Relaxed structures from a DFT study of an adlayer of SiH on Ru(10-11)

They can include metastable forms and reference structures, such as a clean host or a free molecule. Learned potentials proposed many of the starting structures, and made any amorphous part.

A slab (HRu56Si), relaxed in rev-vdW-DF2 with the first 28 atoms held:
58
Lattice="9.7555 0 0 -4.8777 9.4871 0 0 0 22.5" pbc="T T F"
Ru 3.493 0 6
Ru 8.371 1.355 6
Ru 3.493 2.711 6
Ru -1.385 4.066 6
Ru 3.493 5.421 6
Ru -1.385 6.777 6
Ru 3.493 8.132 6
Ru 0.866 0 6.343
Ru 5.743 1.355 6.343
Ru 0.866 2.711 6.343
Ru 5.744 4.066 6.343
Ru 0.866 5.421 6.343
Ru 5.744 6.777 6.343
Ru 0.866 8.132 6.343
Ru 7.241 0 8.058
Ru 2.363 1.355 8.058
Ru 7.241 2.711 8.058
Ru 2.363 4.066 8.058
Ru -2.515 5.421 8.058
Ru 2.363 6.777 8.058
Ru -2.515 8.132 8.058
Ru 4.614 0 8.401
Ru -0.264 1.355 8.401
Ru 4.614 2.711 8.401
Ru -0.264 4.066 8.401
Ru 4.614 5.421 8.401
Ru -0.264 6.777 8.401
Ru 4.614 8.132 8.401
Ru 6.113 1.353 10.127
Ru 1.22 2.725 10.13
Ru 1.22 5.422 10.131
Ru 6.11 6.793 10.128
Ru 1.218 0.011 10.152
Ru 6.105 4.072 10.168
Ru 1.218 8.136 10.153
Ru 3.476 1.377 10.496
Ru 8.349 2.716 10.478
Ru 3.474 4.072 10.502
Ru -1.407 5.428 10.479
Ru 3.475 6.765 10.499
Ru -1.405 8.148 10.481
Ru 3.474 9.482 10.483
Ru 0.119 1.364 12.14
Ru 0.136 4.072 12.138
Ru 0.117 6.781 12.141
Ru 5.008 8.147 12.141
Ru 0.13 9.485 12.142
Ru 5.035 2.707 12.182
Ru 5.036 5.435 12.183
Ru 2.337 -0.001 12.427
Ru 7.22 1.355 12.424
Ru 7.263 4.071 12.439
Ru -2.537 6.791 12.423
Ru 2.336 8.143 12.426
Ru 2.313 2.654 12.483
Ru 2.311 5.49 12.482
Si 3.817 4.069 13.79
H 3.908 4.068 15.291

A slab (HRu56Si), relaxed in rev-vdW-DF2 with the first 28 atoms held:
58
Lattice="9.7555 0 0 -4.8777 9.4871 0 0 0 22.5" pbc="T T F"
Ru 3.493 0 6
Ru 8.371 1.355 6
Ru 3.493 2.711 6
Ru -1.385 4.066 6
Ru 3.493 5.421 6
Ru -1.385 6.777 6
Ru 3.493 8.132 6
Ru 0.866 0 6.343
Ru 5.743 1.355 6.343
Ru 0.866 2.711 6.343
Ru 5.744 4.066 6.343
Ru 0.866 5.421 6.343
Ru 5.744 6.777 6.343
Ru 0.866 8.132 6.343
Ru 7.241 0 8.058
Ru 2.363 1.355 8.058
Ru 7.241 2.711 8.058
Ru 2.363 4.066 8.058
Ru -2.515 5.421 8.058
Ru 2.363 6.777 8.058
Ru -2.515 8.132 8.058
Ru 4.614 0 8.401
Ru -0.264 1.355 8.401
Ru 4.614 2.711 8.401
Ru -0.264 4.066 8.401
Ru 4.614 5.421 8.401
Ru -0.264 6.777 8.401
Ru 4.614 8.132 8.401
Ru 6.106 1.355 10.146
Ru 1.229 2.719 10.149
Ru 1.229 5.428 10.149
Ru 6.105 6.794 10.145
Ru 1.218 0.009 10.156
Ru 6.112 4.073 10.179
Ru 1.217 8.138 10.157
Ru 8.354 0.008 10.503
Ru 3.469 1.352 10.48
Ru 8.355 2.706 10.47
Ru 3.493 4.07 10.479
Ru -1.403 5.435 10.475
Ru 3.467 6.791 10.476
Ru -1.402 8.133 10.503
Ru 0.134 4.069 12.134
Ru 0.126 1.365 12.153
Ru 4.971 2.701 12.161
Ru 4.968 5.448 12.156
Ru 0.125 6.777 12.153
Ru 5.015 8.151 12.152
Ru 0.139 9.483 12.153
Ru 2.343 0.017 12.432
Ru 7.228 1.333 12.43
Ru 2.325 2.716 12.434
Ru 2.324 5.427 12.431
Ru -2.529 6.813 12.432
Ru 2.343 8.125 12.432
Ru 7.315 4.07 12.476
Si 5.51 4.086 14.018
H 5.341 4.083 15.51

A slab (H4Ru56Si4), relaxed in rev-vdW-DF2 with the first 28 atoms held:
64
Lattice="9.7555 0 0 -4.8777 9.4871 0 0 0 22.5" pbc="T T F"
Ru 3.493 0 6
Ru 8.371 1.355 6
Ru 3.493 2.711 6
Ru -1.385 4.066 6
Ru 3.493 5.421 6
Ru -1.385 6.777 6
Ru 3.493 8.132 6
Ru 0.866 0 6.343
Ru 5.743 1.355 6.343
Ru 0.866 2.711 6.343
Ru 5.744 4.066 6.343
Ru 0.866 5.421 6.343
Ru 5.744 6.777 6.343
Ru 0.866 8.132 6.343
Ru 7.241 0 8.058
Ru 2.363 1.355 8.058
Ru 7.241 2.711 8.058
Ru 2.363 4.066 8.058
Ru -2.515 5.421 8.058
Ru 2.363 6.777 8.058
Ru -2.515 8.132 8.058
Ru 4.614 0 8.401
Ru -0.264 1.355 8.401
Ru 4.614 2.711 8.401
Ru -0.264 4.066 8.401
Ru 4.614 5.421 8.401
Ru -0.264 6.777 8.401
Ru 4.614 8.132 8.401
Ru 1.235 0.006 10.125
Ru 6.093 1.338 10.084
Ru 1.213 2.728 10.117
Ru 6.094 4.054 10.118
Ru 1.212 5.441 10.085
Ru 6.112 6.778 10.125
Ru 1.188 8.135 10.113
Ru 3.471 1.385 10.473
Ru 8.336 2.693 10.493
Ru 3.46 4.088 10.493
Ru -1.409 5.399 10.473
Ru 3.461 6.789 10.515
Ru -1.41 8.135 10.463
Ru 3.46 9.478 10.511
Ru 5.036 2.691 12.143
Ru 0.156 4.092 12.14
Ru 0.126 6.78 12.123
Ru 0.127 9.486 12.124
Ru 0.153 1.363 12.194
Ru 5.031 5.42 12.199
Ru 5.048 8.136 12.214
Ru 2.394 0 12.429
Ru -2.484 6.783 12.428
Ru 7.193 1.38 12.527
Ru 2.362 2.641 12.484
Ru 7.238 4.142 12.483
Ru 2.316 5.402 12.527
Ru 2.311 8.134 12.537
Si -0.995 2.805 13.819
Si 3.884 3.974 13.823
Si 8.732 0.024 13.853
Si 3.855 6.758 13.855
H 8.908 0.017 15.342
H -0.861 2.808 15.314
H 4.022 3.976 15.317
H 4.026 6.765 15.344

A slab (H4Ru56Si4), relaxed in rev-vdW-DF2 with the first 28 atoms held:
64
Lattice="9.7555 0 0 -4.8777 9.4871 0 0 0 22.5" pbc="T T F"
Ru 3.493 0 6
Ru 8.371 1.355 6
Ru 3.493 2.711 6
Ru -1.385 4.066 6
Ru 3.493 5.421 6
Ru -1.385 6.777 6
Ru 3.493 8.132 6
Ru 0.866 0 6.343
Ru 5.743 1.355 6.343
Ru 0.866 2.711 6.343
Ru 5.744 4.066 6.343
Ru 0.866 5.421 6.343
Ru 5.744 6.777 6.343
Ru 0.866 8.132 6.343
Ru 7.241 0 8.058
Ru 2.363 1.355 8.058
Ru 7.241 2.711 8.058
Ru 2.363 4.066 8.058
Ru -2.515 5.421 8.058
Ru 2.363 6.777 8.058
Ru -2.515 8.132 8.058
Ru 4.614 0 8.401
Ru -0.264 1.355 8.401
Ru 4.614 2.711 8.401
Ru -0.264 4.066 8.401
Ru 4.614 5.421 8.401
Ru -0.264 6.777 8.401
Ru 4.614 8.132 8.401
Ru 1.24 0.004 10.092
Ru 6.092 1.345 10.099
Ru 1.212 2.71 10.12
Ru 6.093 4.061 10.111
Ru 1.214 5.427 10.112
Ru 6.088 6.782 10.123
Ru 1.212 8.149 10.101
Ru 8.342 0.002 10.49
Ru 3.468 1.38 10.474
Ru 8.336 2.714 10.491
Ru 3.461 4.078 10.494
Ru -1.418 5.414 10.497
Ru 3.457 6.776 10.495
Ru -1.412 8.112 10.476
Ru 4.979 -0.001 12.128
Ru 5.037 2.695 12.146
Ru 0.16 6.796 12.147
Ru 0.149 1.336 12.152
Ru 0.153 4.069 12.184
Ru 5.032 5.423 12.186
Ru 5.026 8.153 12.153
Ru 2.345 0.001 12.406
Ru 7.188 1.304 12.474
Ru 2.358 2.648 12.488
Ru 7.229 4.071 12.547
Ru 2.353 5.415 12.548
Ru -2.519 6.842 12.489
Ru 2.312 8.184 12.474
Si -1.001 2.633 13.817
Si 3.909 3.992 13.831
Si -0.969 5.496 13.83
Si 3.88 6.854 13.82
H -0.862 2.614 15.312
H 4.056 3.987 15.325
H -0.829 5.499 15.325
H 4.015 6.872 15.315

A slab (H4Ru56Si4), relaxed in rev-vdW-DF2 with the first 28 atoms held:
64
Lattice="9.7555 0 0 -4.8777 9.4871 0 0 0 22.5" pbc="T T F"
Ru 3.493 0 6
Ru 8.371 1.355 6
Ru 3.493 2.711 6
Ru -1.385 4.066 6
Ru 3.493 5.421 6
Ru -1.385 6.777 6
Ru 3.493 8.132 6
Ru 0.866 0 6.343
Ru 5.743 1.355 6.343
Ru 0.866 2.711 6.343
Ru 5.744 4.066 6.343
Ru 0.866 5.421 6.343
Ru 5.744 6.777 6.343
Ru 0.866 8.132 6.343
Ru 7.241 0 8.058
Ru 2.363 1.355 8.058
Ru 7.241 2.711 8.058
Ru 2.363 4.066 8.058
Ru -2.515 5.421 8.058
Ru 2.363 6.777 8.058
Ru -2.515 8.132 8.058
Ru 4.614 0 8.401
Ru -0.264 1.355 8.401
Ru 4.614 2.711 8.401
Ru -0.264 4.066 8.401
Ru 4.614 5.421 8.401
Ru -0.264 6.777 8.401
Ru 4.614 8.132 8.401
Ru 1.219 0.01 10.125
Ru 6.105 1.354 10.074
Ru 1.215 2.732 10.099
Ru 6.103 4.061 10.141
Ru 1.212 5.412 10.084
Ru 6.103 6.781 10.109
Ru 1.199 8.131 10.123
Ru 3.469 1.367 10.49
Ru 8.345 2.7 10.476
Ru 3.459 4.079 10.495
Ru -1.41 5.434 10.473
Ru 3.462 6.776 10.512
Ru -1.419 8.142 10.482
Ru 3.459 9.471 10.491
Ru 5.033 0.009 12.149
Ru 0.137 1.375 12.144
Ru 0.13 4.073 12.124
Ru 0.144 6.762 12.145
Ru 5.026 2.699 12.155
Ru 5.031 5.404 12.203
Ru 5.043 8.147 12.195
Ru 7.264 4.066 12.425
Ru 2.359 0.05 12.491
Ru 7.2 1.412 12.464
Ru 2.311 2.659 12.467
Ru 2.312 5.419 12.53
Ru -2.51 6.721 12.493
Ru 2.345 8.144 12.545
Si 8.75 0.097 13.828
Si 3.844 3.975 13.822
Si -0.983 8.13 13.796
Si 3.887 6.774 13.854
H 8.898 0.106 15.321
H 3.985 3.962 15.316
H 4.052 6.769 15.344
H -0.879 8.137 15.295

A slab (H4Ru56Si4), relaxed in rev-vdW-DF2 with the first 28 atoms held:
64
Lattice="9.7555 0 0 -4.8777 9.4871 0 0 0 22.5" pbc="T T F"
Ru 3.493 0 6
Ru 8.371 1.355 6
Ru 3.493 2.711 6
Ru -1.385 4.066 6
Ru 3.493 5.421 6
Ru -1.385 6.777 6
Ru 3.493 8.132 6
Ru 0.866 0 6.343
Ru 5.743 1.355 6.343
Ru 0.866 2.711 6.343
Ru 5.744 4.066 6.343
Ru 0.866 5.421 6.343
Ru 5.744 6.777 6.343
Ru 0.866 8.132 6.343
Ru 7.241 0 8.058
Ru 2.363 1.355 8.058
Ru 7.241 2.711 8.058
Ru 2.363 4.066 8.058
Ru -2.515 5.421 8.058
Ru 2.363 6.777 8.058
Ru -2.515 8.132 8.058
Ru 4.614 0 8.401
Ru -0.264 1.355 8.401
Ru 4.614 2.711 8.401
Ru -0.264 4.066 8.401
Ru 4.614 5.421 8.401
Ru -0.264 6.777 8.401
Ru 4.614 8.132 8.401
Ru 6.112 1.361 10.076
Ru 1.234 2.711 10.076
Ru 6.079 4.073 10.14
Ru 1.22 5.414 10.123
Ru 6.106 6.777 10.067
Ru 1.217 8.144 10.122
Ru -3.676 9.484 10.141
Ru 8.335 0.002 10.48
Ru 3.467 1.345 10.485
Ru 8.346 2.727 10.489
Ru 3.458 4.069 10.479
Ru -1.419 5.426 10.493
Ru 3.468 6.78 10.486
Ru -1.418 8.131 10.497
Ru 5.043 0.019 12.154
Ru 0.13 1.365 12.152
Ru 5.008 2.7 12.152
Ru 0.164 4.053 12.153
Ru 5.029 5.435 12.151
Ru 0.135 6.776 12.193
Ru 5.027 8.122 12.151
Ru 2.341 0.066 12.483
Ru 7.197 1.397 12.468
Ru 2.32 2.674 12.466
Ru 7.218 4.004 12.485
Ru 2.353 5.479 12.489
Ru -2.561 6.78 12.524
Ru 2.354 8.078 12.489
Si 8.738 0.001 13.789
Si 3.861 4.064 13.787
Si -1.005 5.351 13.82
Si -1.002 8.204 13.819
H 3.956 4.067 15.287
H -0.865 5.332 15.315
H -0.87 8.223 15.314
H 3.96 9.485 15.289

A slab (H7Ru56Si7), relaxed in rev-vdW-DF2 with the first 28 atoms held:
70
Lattice="9.7555 0 0 -4.8777 9.4871 0 0 0 22.5" pbc="T T F"
Ru 3.493 0 6
Ru 8.371 1.355 6
Ru 3.493 2.711 6
Ru -1.385 4.066 6
Ru 3.493 5.421 6
Ru -1.385 6.777 6
Ru 3.493 8.132 6
Ru 0.866 0 6.343
Ru 5.743 1.355 6.343
Ru 0.866 2.711 6.343
Ru 5.744 4.066 6.343
Ru 0.866 5.421 6.343
Ru 5.744 6.777 6.343
Ru 0.866 8.132 6.343
Ru 7.241 0 8.058
Ru 2.363 1.355 8.058
Ru 7.241 2.711 8.058
Ru 2.363 4.066 8.058
Ru -2.515 5.421 8.058
Ru 2.363 6.777 8.058
Ru -2.515 8.132 8.058
Ru 4.614 0 8.401
Ru -0.264 1.355 8.401
Ru 4.614 2.711 8.401
Ru -0.264 4.066 8.401
Ru 4.614 5.421 8.401
Ru -0.264 6.777 8.401
Ru 4.614 8.132 8.401
Ru 1.207 0.001 10.084
Ru 6.085 1.357 10.084
Ru 1.207 2.712 10.084
Ru 6.085 4.067 10.084
Ru 1.207 5.423 10.084
Ru 6.085 6.778 10.084
Ru 1.207 8.133 10.084
Ru 3.46 1.354 10.49
Ru 8.338 2.709 10.49
Ru 3.46 4.064 10.49
Ru -1.418 5.42 10.49
Ru 3.46 6.775 10.49
Ru -1.418 8.13 10.49
Ru 3.46 9.486 10.49
Ru 0.172 1.354 12.162
Ru 5.049 2.709 12.161
Ru 0.172 4.065 12.161
Ru 5.049 5.42 12.162
Ru 0.172 6.775 12.161
Ru 5.049 8.13 12.161
Ru 0.172 9.486 12.161
Ru 7.251 1.354 12.534
Ru 2.374 2.709 12.534
Ru 7.251 4.064 12.534
Ru 2.374 5.42 12.534
Ru -2.504 6.775 12.534
Ru 2.374 8.13 12.534
Ru -2.504 9.486 12.534
Si 3.94 1.353 13.845
Si -0.938 2.709 13.845
Si 3.94 4.064 13.845
Si -0.938 5.419 13.844
Si 3.94 6.775 13.845
Si -0.938 8.13 13.844
Si 3.94 9.485 13.845
H 4.132 1.352 15.333
H -0.745 2.706 15.332
H 4.133 4.062 15.332
H -0.746 5.416 15.332
H 4.133 6.773 15.332
H -0.744 8.129 15.332
H 4.133 9.484 15.332

A slab (H7Ru56Si7), relaxed in rev-vdW-DF2 with the first 28 atoms held:
70
Lattice="9.7555 0 0 -4.8777 9.4871 0 0 0 22.5" pbc="T T F"
Ru 3.493 0 6
Ru 8.371 1.355 6
Ru 3.493 2.711 6
Ru -1.385 4.066 6
Ru 3.493 5.421 6
Ru -1.385 6.777 6
Ru 3.493 8.132 6
Ru 0.866 0 6.343
Ru 5.743 1.355 6.343
Ru 0.866 2.711 6.343
Ru 5.744 4.066 6.343
Ru 0.866 5.421 6.343
Ru 5.744 6.777 6.343
Ru 0.866 8.132 6.343
Ru 7.241 0 8.058
Ru 2.363 1.355 8.058
Ru 7.241 2.711 8.058
Ru 2.363 4.066 8.058
Ru -2.515 5.421 8.058
Ru 2.363 6.777 8.058
Ru -2.515 8.132 8.058
Ru 4.614 0 8.401
Ru -0.264 1.355 8.401
Ru 4.614 2.711 8.401
Ru -0.264 4.066 8.401
Ru 4.614 5.421 8.401
Ru -0.264 6.777 8.401
Ru 4.614 8.132 8.401
Ru 6.1 1.357 10.095
Ru 1.215 2.717 10.09
Ru 6.087 4.06 10.137
Ru 1.207 5.428 10.079
Ru 6.098 6.766 10.095
Ru 1.203 8.148 10.101
Ru -3.652 9.483 10.093
Ru 3.488 1.358 10.478
Ru 8.333 2.708 10.496
Ru 3.471 4.075 10.489
Ru -1.407 5.434 10.468
Ru 3.461 6.777 10.502
Ru -1.419 8.125 10.488
Ru 3.476 9.459 10.46
Ru 0.151 9.484 12.139
Ru 0.153 1.335 12.153
Ru 4.995 2.688 12.182
Ru 0.159 4.077 12.155
Ru 5.022 5.419 12.189
Ru 0.153 6.789 12.164
Ru 5.048 8.125 12.171
Ru 2.372 0.05 12.474
Ru 7.265 1.316 12.549
Ru 2.336 2.646 12.451
Ru 2.35 5.422 12.517
Ru -2.511 6.79 12.544
Ru 2.364 8.116 12.533
Ru 7.271 4.082 12.608
Si -0.853 2.711 13.846
Si 3.803 3.99 13.82
Si -0.961 8.219 13.829
Si -0.925 5.462 13.869
Si 3.926 6.752 13.859
Si 3.932 9.459 13.856
Si 6.218 2.619 14.19
H -0.694 2.686 15.336
H 3.897 4.014 15.321
H -0.809 8.248 15.324
H 4.131 9.467 15.342
H -0.7 5.46 15.352
H 4.09 6.752 15.351
H 6.04 2.565 15.675

A slab (H8Ru56Si8), relaxed in rev-vdW-DF2 with the first 28 atoms held:
72
Lattice="9.7555 0 0 -4.8777 9.4871 0 0 0 22.5" pbc="T T F"
Ru 3.493 0 6
Ru 8.371 1.355 6
Ru 3.493 2.711 6
Ru -1.385 4.066 6
Ru 3.493 5.421 6
Ru -1.385 6.777 6
Ru 3.493 8.132 6
Ru 0.866 0 6.343
Ru 5.743 1.355 6.343
Ru 0.866 2.711 6.343
Ru 5.744 4.066 6.343
Ru 0.866 5.421 6.343
Ru 5.744 6.777 6.343
Ru 0.866 8.132 6.343
Ru 7.241 0 8.058
Ru 2.363 1.355 8.058
Ru 7.241 2.711 8.058
Ru 2.363 4.066 8.058
Ru -2.515 5.421 8.058
Ru 2.363 6.777 8.058
Ru -2.515 8.132 8.058
Ru 4.614 0 8.401
Ru -0.264 1.355 8.401
Ru 4.614 2.711 8.401
Ru -0.264 4.066 8.401
Ru 4.614 5.421 8.401
Ru -0.264 6.777 8.401
Ru 4.614 8.132 8.401
Ru 1.206 0 10.073
Ru 6.094 1.355 10.127
Ru 1.21 2.715 10.067
Ru 6.091 4.062 10.087
Ru 1.212 5.429 10.087
Ru 6.088 6.776 10.069
Ru 1.215 8.136 10.125
Ru 3.481 1.343 10.512
Ru -1.403 2.737 10.456
Ru 3.463 4.06 10.491
Ru -1.414 5.426 10.492
Ru 3.473 6.748 10.456
Ru -1.396 8.139 10.514
Ru 3.456 9.485 10.491
Ru 0.17 1.371 12.134
Ru 5.047 8.113 12.132
Ru 5.031 2.722 12.183
Ru 0.165 4.073 12.155
Ru 5.041 5.411 12.153
Ru 0.154 6.761 12.186
Ru 0.14 9.486 12.28
Ru 2.357 2.74 12.51
Ru 7.251 4.064 12.526
Ru 2.375 5.42 12.526
Ru -2.521 6.745 12.509
Ru -2.532 9.485 12.52
Ru 7.3 1.382 12.58
Ru 2.422 8.103 12.576
Si 4.099 9.484 13.833
Si 3.785 1.395 13.861
Si -0.908 2.729 13.856
Si 3.932 4.072 13.858
Si -0.947 5.411 13.857
Si 3.969 6.754 13.855
Si -1.092 8.088 13.861
Si 6.364 0 14.235
H -0.686 2.724 15.338
H 4.115 4.073 15.347
H -0.772 5.407 15.348
H 4.193 6.759 15.338
H 4.255 9.484 15.324
H 3.977 1.382 15.351
H -0.904 8.101 15.352
H 1.326 9.484 15.722

A slab (H8Ru56Si8), relaxed in rev-vdW-DF2 with the first 28 atoms held:
72
Lattice="9.7555 0 0 -4.8777 9.4871 0 0 0 22.5" pbc="T T F"
Ru 3.493 0 6
Ru 8.371 1.355 6
Ru 3.493 2.711 6
Ru -1.385 4.066 6
Ru 3.493 5.421 6
Ru -1.385 6.777 6
Ru 3.493 8.132 6
Ru 0.866 0 6.343
Ru 5.743 1.355 6.343
Ru 0.866 2.711 6.343
Ru 5.744 4.066 6.343
Ru 0.866 5.421 6.343
Ru 5.744 6.777 6.343
Ru 0.866 8.132 6.343
Ru 7.241 0 8.058
Ru 2.363 1.355 8.058
Ru 7.241 2.711 8.058
Ru 2.363 4.066 8.058
Ru -2.515 5.421 8.058
Ru 2.363 6.777 8.058
Ru -2.515 8.132 8.058
Ru 4.614 0 8.401
Ru -0.264 1.355 8.401
Ru 4.614 2.711 8.401
Ru -0.264 4.066 8.401
Ru 4.614 5.421 8.401
Ru -0.264 6.777 8.401
Ru 4.614 8.132 8.401
Ru 1.218 0.004 10.062
Ru 6.078 1.34 10.111
Ru 1.208 2.717 10.077
Ru 6.086 4.064 10.079
Ru 1.198 5.44 10.111
Ru 6.095 6.776 10.063
Ru 1.215 8.133 10.116
Ru 8.352 0.025 10.46
Ru 3.479 1.347 10.503
Ru 8.337 2.711 10.492
Ru 3.458 4.065 10.491
Ru -1.401 5.426 10.503
Ru 3.473 6.748 10.461
Ru -1.375 8.13 10.537
Ru 0.163 1.375 12.145
Ru 5.04 5.398 12.146
Ru 5.064 8.131 12.124
Ru 5.045 2.709 12.174
Ru 0.166 4.066 12.176
Ru 0.151 6.775 12.31
Ru 0.151 9.483 12.309
Ru 2.341 0.056 12.497
Ru 7.266 1.377 12.526
Ru 2.369 2.734 12.527
Ru 7.246 4.042 12.528
Ru 2.39 5.399 12.522
Ru -2.537 6.718 12.496
Ru 2.485 8.132 12.481
Si 8.87 0.012 13.819
Si 3.987 6.761 13.818
Si 3.862 1.395 13.882
Si -0.926 2.704 13.859
Si 3.951 4.067 13.86
Si -1.014 5.378 13.883
Si -1.404 8.13 13.94
Si 1.057 8.118 14.195
H -0.716 2.692 15.344
H 4.162 4.08 15.345
H 4.127 6.785 15.311
H 4.131 9.474 15.312
H 4.035 1.38 15.373
H -0.844 5.39 15.374
H -1.325 8.129 15.443
H 1.166 8.113 15.688

A slab (H8Ru56Si8), relaxed in rev-vdW-DF2 with the first 28 atoms held:
72
Lattice="9.7555 0 0 -4.8777 9.4871 0 0 0 22.5" pbc="T T F"
Ru 3.493 0 6
Ru 8.371 1.355 6
Ru 3.493 2.711 6
Ru -1.385 4.066 6
Ru 3.493 5.421 6
Ru -1.385 6.777 6
Ru 3.493 8.132 6
Ru 0.866 0 6.343
Ru 5.743 1.355 6.343
Ru 0.866 2.711 6.343
Ru 5.744 4.066 6.343
Ru 0.866 5.421 6.343
Ru 5.744 6.777 6.343
Ru 0.866 8.132 6.343
Ru 7.241 0 8.058
Ru 2.363 1.355 8.058
Ru 7.241 2.711 8.058
Ru 2.363 4.066 8.058
Ru -2.515 5.421 8.058
Ru 2.363 6.777 8.058
Ru -2.515 8.132 8.058
Ru 4.614 0 8.401
Ru -0.264 1.355 8.401
Ru 4.614 2.711 8.401
Ru -0.264 4.066 8.401
Ru 4.614 5.421 8.401
Ru -0.264 6.777 8.401
Ru 4.614 8.132 8.401
Ru 1.204 0.005 10.086
Ru 6.102 1.353 10.136
Ru 1.226 2.714 10.086
Ru 6.101 4.067 10.098
Ru 1.209 5.421 10.099
Ru 6.082 6.783 10.073
Ru 1.21 8.13 10.129
Ru -1.376 2.737 10.442
Ru 3.482 1.33 10.497
Ru 3.464 4.078 10.47
Ru -1.412 5.439 10.486
Ru 3.469 6.749 10.466
Ru -1.4 8.14 10.527
Ru 3.457 9.473 10.484
Ru 0.136 1.369 12.136
Ru 5.017 2.718 12.182
Ru 0.122 4.069 12.16
Ru 5.032 5.42 12.158
Ru 0.145 6.757 12.203
Ru 5.03 8.122 12.151
Ru 5.014 0.002 12.287
Ru 7.277 1.437 12.523
Ru 2.404 2.734 12.525
Ru 7.214 4.019 12.465
Ru 2.376 5.447 12.514
Ru -2.53 6.732 12.516
Ru -2.528 9.452 12.512
Ru 2.413 8.118 12.58
Si 8.923 0.079 13.839
Si -0.988 5.331 13.84
Si 3.772 1.369 13.874
Si 3.927 4.089 13.86
Si 3.963 6.782 13.867
Si -1.081 8.057 13.873
Si 0.621 2.723 14.02
Si 6.374 0.065 14.223
H 9.092 0.037 15.331
H -0.885 5.301 15.339
H 3.945 1.357 15.364
H 4.087 4.092 15.351
H 4.18 6.785 15.351
H -0.89 8.072 15.362
H 0.374 2.694 15.498
H 6.198 0.053 15.708

A slab (H9Ru56Si9), relaxed in rev-vdW-DF2 with the first 28 atoms held:
74
Lattice="9.7555 0 0 -4.8777 9.4871 0 0 0 22.5" pbc="T T F"
Ru 3.493 0 6
Ru 8.371 1.355 6
Ru 3.493 2.711 6
Ru -1.385 4.066 6
Ru 3.493 5.421 6
Ru -1.385 6.777 6
Ru 3.493 8.132 6
Ru 0.866 0 6.343
Ru 5.743 1.355 6.343
Ru 0.866 2.711 6.343
Ru 5.744 4.066 6.343
Ru 0.866 5.421 6.343
Ru 5.744 6.777 6.343
Ru 0.866 8.132 6.343
Ru 7.241 0 8.058
Ru 2.363 1.355 8.058
Ru 7.241 2.711 8.058
Ru 2.363 4.066 8.058
Ru -2.515 5.421 8.058
Ru 2.363 6.777 8.058
Ru -2.515 8.132 8.058
Ru 4.614 0 8.401
Ru -0.264 1.355 8.401
Ru 4.614 2.711 8.401
Ru -0.264 4.066 8.401
Ru 4.614 5.421 8.401
Ru -0.264 6.777 8.401
Ru 4.614 8.132 8.401
Ru 1.208 0.002 10.063
Ru 6.102 1.351 10.124
Ru 1.217 2.722 10.066
Ru 6.095 4.059 10.066
Ru 1.224 5.43 10.123
Ru 6.086 6.777 10.063
Ru 1.219 8.135 10.16
Ru 8.344 0.019 10.471
Ru 3.48 1.342 10.507
Ru -1.39 2.744 10.454
Ru 3.486 4.034 10.453
Ru -1.396 5.431 10.509
Ru 3.465 6.756 10.471
Ru -1.38 8.13 10.529
Ru 0.175 1.381 12.127
Ru 5.051 5.394 12.125
Ru 5.046 8.13 12.116
Ru 5.031 2.712 12.171
Ru 0.156 4.062 12.175
Ru 5.013 0.015 12.286
Ru 0.135 6.759 12.287
Ru 2.344 0.017 12.501
Ru 2.367 2.735 12.494
Ru 7.243 4.04 12.492
Ru -2.533 6.756 12.499
Ru 7.313 1.389 12.56
Ru 2.435 5.388 12.561
Ru 2.451 8.132 12.698
Si 9.022 0.024 13.844
Si 4.143 6.749 13.844
Si 3.764 1.399 13.871
Si -0.91 2.727 13.863
Si 3.968 4.046 13.863
Si -1.114 5.373 13.869
Si -1.177 8.129 13.876
Si 6.342 0.147 14.254
Si 1.464 6.632 14.255
H 9.19 0.021 15.334
H -0.71 2.718 15.349
H 4.175 4.055 15.348
H 4.313 6.75 15.334
H 3.942 1.388 15.363
H -0.941 5.383 15.362
H -0.974 8.129 15.366
H 6.192 0.15 15.742
H 1.312 6.627 15.742

A slab (H9Ru56Si9), relaxed in rev-vdW-DF2 with the first 28 atoms held:
74
Lattice="9.7555 0 0 -4.8777 9.4871 0 0 0 22.5" pbc="T T F"
Ru 3.493 0 6
Ru 8.371 1.355 6
Ru 3.493 2.711 6
Ru -1.385 4.066 6
Ru 3.493 5.421 6
Ru -1.385 6.777 6
Ru 3.493 8.132 6
Ru 0.866 0 6.343
Ru 5.743 1.355 6.343
Ru 0.866 2.711 6.343
Ru 5.744 4.066 6.343
Ru 0.866 5.421 6.343
Ru 5.744 6.777 6.343
Ru 0.866 8.132 6.343
Ru 7.241 0 8.058
Ru 2.363 1.355 8.058
Ru 7.241 2.711 8.058
Ru 2.363 4.066 8.058
Ru -2.515 5.421 8.058
Ru 2.363 6.777 8.058
Ru -2.515 8.132 8.058
Ru 4.614 0 8.401
Ru -0.264 1.355 8.401
Ru 4.614 2.711 8.401
Ru -0.264 4.066 8.401
Ru 4.614 5.421 8.401
Ru -0.264 6.777 8.401
Ru 4.614 8.132 8.401
Ru 6.098 1.363 10.105
Ru 1.214 2.705 10.077
Ru 6.096 4.071 10.128
Ru 1.214 5.423 10.053
Ru 6.097 6.776 10.125
Ru 1.213 8.139 10.077
Ru -3.656 9.483 10.109
Ru -1.392 5.421 10.435
Ru 3.497 1.392 10.479
Ru 8.34 2.709 10.488
Ru 3.487 4.062 10.516
Ru 3.489 6.779 10.517
Ru -1.415 8.133 10.489
Ru 3.495 9.448 10.478
Ru 0.154 1.348 12.149
Ru 0.167 4.072 12.127
Ru 0.167 6.768 12.127
Ru 5.034 0.004 12.152
Ru 5.012 5.42 12.213
Ru 5.013 2.72 12.277
Ru 5.012 8.121 12.277
Ru 7.283 1.359 12.541
Ru 2.35 2.711 12.514
Ru 2.346 5.42 12.486
Ru 2.351 8.128 12.514
Ru -2.472 9.483 12.543
Ru 7.306 4.088 12.559
Ru -2.451 6.753 12.556
Si -0.773 2.716 13.842
Si -0.775 8.122 13.842
Si 8.676 0.016 13.875
Si 3.801 1.335 13.875
Si 3.772 4.098 13.88
Si -0.888 5.42 13.859
Si 3.771 6.74 13.881
Si 6.366 2.731 14.227
Si -3.391 8.113 14.227
H -0.646 2.716 15.337
H -0.646 5.421 15.338
H -0.649 8.12 15.336
H 8.893 0.015 15.36
H 4.016 1.337 15.361
H 3.955 4.075 15.371
H 3.956 6.761 15.372
H 6.216 2.715 15.715
H -3.54 8.123 15.714
